Relaxed surfaces of Pb2Nb2O7 (Cmc21)

Miller indices refer to the conventional cell with roughly a = 3.9 Å, b = 27.2 Å, c = 5.9 Å. A slab's termination, or an adsorbate's site, needn't be the most stable one. Unless it was free, the lattice is the bulk crystal's, which may come from another functional.

A (010) slab (4 Nb, 14 O and 4 Pb atoms), relaxed in r2SCAN:
22
Lattice="3.933 0 0 0 5.9259 0 0 0 26.3211" pbc="T T F"
O 1.967 1.382 7.454
O 1.967 4.372 7.636
Pb 0 2.644 8.114
Nb 1.967 5.846 8.628
O 0 0.223 9.008
O 1.967 2.086 10.227
O 1.967 5.05 10.526
Pb 0 0.149 11.59
Nb 1.967 3.255 11.617
O 0 3.617 11.742
O 1.967 2.057 13.067
O 1.967 5.019 13.254
O 0 0.654 14.579
Nb 1.967 0.292 14.704
Pb 0 3.112 14.731
O 1.967 2.087 15.795
O 1.967 5.049 16.094
O 0 3.186 17.313
Nb 1.967 2.883 17.693
Pb 0 5.607 18.207
O 1.967 1.409 18.685
O 1.967 4.345 18.867

A (110) slab (12 Nb, 42 O and 12 Pb atoms), relaxed in r2SCAN:
66
Lattice="5.9259 0 0 0 13.6883 0 0 0 26.4237" pbc="T T F"
O 0.089 0.586 7.1
O 1.905 3.064 7.387
O 4.657 3.217 7.578
Nb 0.274 2.198 7.802
O 4.317 5.896 8.066
Nb 3.139 4.437 8.233
O 1.723 5.691 8.261
Pb 2.924 7.76 8.383
O 0.011 9.85 8.647
Pb 5.738 12.206 8.864
O 3.462 12.314 9.144
O 0.462 1.783 9.642
Pb 3.076 1.152 9.813
Pb 0.04 5.743 9.936
O 3.25 3.95 10.001
O 1.333 7.737 10.178
O 4.47 7.93 10.184
Nb 5.921 9.128 10.312
O 1.77 10.471 10.773
O 4.867 10.853 10.894
Nb 3.043 11.756 10.895
O 4.889 0.035 11.182
O 1.917 13.314 11.164
Nb 0.175 1.415 11.651
O 2.073 2.239 11.733
O 4.92 2.742 11.963
Nb 3.049 4.063 12.131
O 1.588 5.179 12.055
O 4.3 5.489 12.19
Pb 2.962 7.45 12.375
O 0.08 8.977 12.48
Pb 5.92 11.692 12.831
O 3.455 11.786 12.955
O 0.492 0.772 13.469
Pb 2.957 0.866 13.592
O 3.043 3.581 13.943
Pb 0 5.109 14.048
O 1.338 7.069 14.233
Nb 0.086 8.495 14.292
O 4.551 7.379 14.369
O 1.957 9.816 14.46
O 5.036 10.319 14.691
Nb 3.138 11.143 14.773
O 1.926 12.524 15.242
O 4.88 12.933 15.26
Nb 0.08 0.803 15.529
O 1.904 1.705 15.53
O 4.733 2.087 15.651
Nb 2.958 3.43 16.112
O 1.507 4.629 16.239
O 4.296 4.822 16.245
O 0.288 8.609 16.423
Pb 3.003 6.815 16.488
Pb 0.113 11.406 16.611
O 3.425 10.775 16.782
O 0.499 0.244 17.28
Pb 2.775 0.353 17.56
O 2.973 2.709 17.777
Pb 5.887 4.798 18.041
O 4.686 6.867 18.163
Nb 0.176 8.121 18.191
O 1.354 6.662 18.358
Nb 3.237 10.361 18.622
O 1.694 9.341 18.845
O 4.868 9.494 19.037
O 3.052 11.972 19.324

A (130) slab (12 Nb, 42 O and 12 Pb atoms), relaxed in r2SCAN:
66
Lattice="5.9259 0 0 0 14.7752 0 0 0 25.506" pbc="T T F"
O 0.045 2.941 6.984
O 0.016 12.814 7.488
Pb 0.059 8.486 7.858
O 1.868 5.118 8.052
Nb 0.25 4.131 8.239
Pb 5.706 0.149 8.254
O 4.637 5.211 8.374
O 1.377 10.321 8.428
O 4.634 10.437 8.539
O 3.434 0.305 8.642
Nb 0.087 11.639 8.877
Nb 3.075 6.251 9.195
O 1.667 7.546 9.282
O 4.319 7.709 9.314
O 1.763 12.868 9.734
O 0.513 3.073 9.803
Pb 3.083 2.524 9.925
O 4.867 13.183 9.908
Pb 2.989 9.643 10.02
Nb 3.064 14.047 10.173
O 3.039 5.459 10.824
O 1.98 0.732 10.901
O 4.922 1.045 10.98
O 0.179 10.979 10.994
Pb 0.086 6.768 11.624
Nb 0.173 2.325 11.709
O 2.051 3.191 12.023
Pb 5.909 13.484 11.996
O 4.872 3.576 12.184
O 4.595 8.893 12.248
O 3.449 13.448 12.161
O 1.383 8.635 12.265
Nb 0.095 10.023 12.579
Nb 3.058 4.752 12.927
O 4.346 6.14 13.241
O 0.486 1.327 13.345
O 1.632 5.882 13.258
O 1.909 11.199 13.322
Pb 2.946 1.291 13.51
O 5.014 11.584 13.483
Nb 3.136 12.45 13.797
Pb 3.049 8.007 13.882
O 3.142 3.797 14.512
O 1.959 13.73 14.526
O 4.943 14.043 14.605
O 0.076 9.316 14.682
Nb 0.101 0.728 15.333
Pb 0.026 5.132 15.486
O 1.904 1.593 15.598
Pb 0.12 12.251 15.581
O 3.476 11.703 15.703
O 4.726 1.907 15.772
O 1.356 7.067 16.192
O 4.63 7.23 16.224
Nb 0.112 8.524 16.311
Nb 3.05 3.136 16.629
O 0.471 14.47 16.864
O 1.671 4.338 16.967
O 4.34 4.454 17.078
O 1.674 9.564 17.132
Nb 3.213 10.644 17.267
Pb 2.743 14.627 17.252
O 4.831 9.658 17.454
Pb 3.022 6.289 17.648
O 2.979 1.961 18.018
O 3.008 11.834 18.522

A (010) slab (8 Nb, 28 O and 8 Pb atoms), relaxed in r2SCAN with the first 24 atoms held:
44
Lattice="3.933 0 0 0 5.9259 0 0 0 39.8674" pbc="T T F"
O 1.967 2.029 13.046
O 1.967 4.992 13.275
O 0 0.542 14.601
Pb 0 2.973 14.615
Nb 1.967 0.173 14.783
O 1.967 1.978 15.788
O 1.967 4.874 16.088
O 0 3.208 17.254
Nb 1.967 3.051 17.53
O 1.967 1.658 18.698
O 1.967 4.342 18.931
Pb 0 5.863 18.921
O 0 1.379 20.936
Pb 1.967 2.9 20.947
O 0 4.621 21.17
Nb 0 0.088 22.338
O 1.967 0.245 22.613
O 0 1.911 23.779
O 0 4.941 24.079
Nb 0 3.136 25.085
Pb 1.967 0.01 25.252
O 1.967 3.505 25.267
O 0 2.029 26.592
O 0 4.992 26.822
O 1.967 1.345 7.445
O 1.967 4.348 7.664
Pb 0 2.615 8.092
Nb 1.967 5.83 8.645
O 0 0.205 9.021
O 1.967 2.059 10.199
O 1.967 5.027 10.548
Pb 0 0.113 11.647
Nb 1.967 3.226 11.586
O 0 3.58 11.742
O 1.967 0.617 28.126
Pb 1.967 3.076 28.22
Nb 0 0.263 28.281
O 0 2.064 29.319
O 0 5.022 29.668
O 1.967 3.168 30.846
Nb 0 2.868 31.222
Pb 1.967 5.578 31.775
O 0 1.385 32.203
O 0 4.308 32.423
